Relaxed structures: NaBe4P3

In NaBe4P3, a fraction x of the Be atoms was replaced by Zn. Every composition used one cell of 16 atoms with 8 of these sites, and the atoms and the lattice relaxed.

NaBe4P3 (C2/m), relaxed in PBEsol (VASP):
{"group": "C2/m", "cell": {"a": 6.261, "b": 3.616, "c": 10.219, "beta": 101.79}, "sites": [["Be", "4i", 0.0819, 0.5, 0.7456], ["Be", "4i", 0.1968, 0, 0.5904], ["Na", "2a", 0, 0, 0], ["P", "2d", 0, 0.5, 0.5], ["P", "4i", 0.2341, 0.5, 0.2022]]}

NaBe2Zn2P3 (C2/m), relaxed in PBEsol (VASP):
{"group": "C2/m", "cell": {"a": 6.698, "b": 3.869, "c": 10.317, "beta": 102.52}, "sites": [["Be", "4i", 0.198, 0, 0.5939], ["Na", "2a", 0, 0, 0], ["P", "2d", 0, 0.5, 0.5], ["P", "4i", 0.2311, 0.5, 0.1939], ["Zn", "4i", 0.0846, 0.5, 0.7529]]}

NaBeZn3P3 (Cm), relaxed in PBEsol (VASP):
{"group": "Cm", "cell": {"a": 6.795, "b": 3.926, "c": 10.585, "beta": 102.37}, "sites": [["Be", "2a", 0.2013, 0, 0.6032], ["Na", "2a", 0.4972, 0.5, 0.9913], ["P", "2a", 0.0049, 0.5, 0.5149], ["P", "2a", 0.2285, 0.5, 0.1864], ["P", "2a", 0.2701, 0, 0.8099], ["Zn", "2a", 0.0862, 0.5, 0.7578], ["Zn", "2a", 0.3046, 0.5, 0.4139], ["Zn", "2a", 0.4072, 0, 0.2226]]}

NaZn4P3 (C2/m), relaxed in PBEsol (VASP):
{"group": "C2/m", "cell": {"a": 6.882, "b": 3.976, "c": 10.814, "beta": 102.26}, "sites": [["Na", "2a", 0, 0, 0], ["P", "2d", 0, 0.5, 0.5], ["P", "4i", 0.2277, 0.5, 0.1822], ["Zn", "4i", 0.0915, 0.5, 0.7752], ["Zn", "4i", 0.1986, 0, 0.5958]]}
